Relaxed point defects in Hf2AuN (P63/mmc)

Each is one defect in a periodic cell, named by the atoms that it adds and removes. Nearby atoms may have rearranged, and its site needn't be the most stable one. Unless it was free, the lattice is the bulk crystal's, which may come from another functional.

One interstitial P atom (Au18Hf36N18P), relaxed in r2SCAN with the lattice free:
73
Lattice="4.8913 8.472 0 4.8913 -8.472 0 0 0 -13.8656" pbc="T T T"
N 6.517 -5.653 -13.856
N 6.517 5.643 -13.83
Hf 6.517 -1.849 -12.717
Hf 4.92 0.918 -12.717
Hf 8.115 0.918 -12.717
Hf 4.898 -4.718 -12.595
Hf 3.272 -1.878 -12.597
Hf 1.626 0.95 -12.595
Hf 6.517 3.743 -12.597
Hf 3.245 3.754 -12.595
Hf 4.871 6.594 -12.597
Au 4.509 -6.812 -10.389
P 6.517 -5.653 -10.389
Au 3.244 -3.763 -10.389
Au 6.517 -3.333 -10.389
Au 1.626 -0.961 -10.389
Au 4.968 -0.899 -10.389
Au 8.067 -0.899 -10.389
Au 3.634 1.66 -10.389
Au 6.517 1.784 -10.389
Au 4.899 4.709 -10.389
Hf 4.898 -4.718 -8.184
Hf 3.272 -1.878 -8.182
Hf 1.626 0.95 -8.184
Hf 6.517 3.743 -8.182
Hf 3.245 3.754 -8.184
Hf 4.871 6.594 -8.182
Hf 6.517 -1.849 -8.062
Hf 4.92 0.918 -8.062
Hf 8.115 0.918 -8.062
N 6.517 -5.653 -6.923
N 4.87 -2.824 -6.907
N 3.252 -0.021 -6.907
N 4.899 2.831 -6.907
N 8.135 2.831 -6.907
N 3.273 5.648 -6.907
N 6.517 5.643 -6.949
N 4.891 8.451 -6.907
N 6.517 -0.005 -6.796
Hf 4.905 -6.583 -5.687
Hf 3.263 -3.774 -5.689
Hf 6.517 -3.791 -5.687
Hf 1.626 -0.938 -5.689
Hf 3.238 1.889 -5.687
Hf 4.88 4.698 -5.689
Hf 4.867 -0.957 -5.608
Hf 8.167 -0.957 -5.608
Hf 6.517 1.9 -5.608
Au 4.881 -4.708 -3.457
Au 6.517 -1.954 -3.457
Au 3.2 -1.92 -3.457
Au 1.626 0.931 -3.457
Au 4.829 0.97 -3.457
Au 8.205 0.97 -3.457
Au 3.262 3.764 -3.457
Au 6.517 3.826 -3.457
Au 4.943 6.552 -3.457
Hf 4.867 -0.957 -1.305
Hf 8.167 -0.957 -1.305
Hf 6.517 1.9 -1.305
Hf 4.905 -6.583 -1.226
Hf 3.263 -3.774 -1.224
Hf 6.517 -3.791 -1.226
Hf 1.626 -0.938 -1.224
Hf 3.238 1.889 -1.226
Hf 4.88 4.698 -1.224
N 6.517 -0.005 -0.117
N 4.87 -2.824 -0.006
N 3.252 -0.021 -0.006
N 4.899 2.831 -0.006
N 8.135 2.831 -0.006
N 3.273 5.648 -0.006
N 4.891 8.451 -0.006
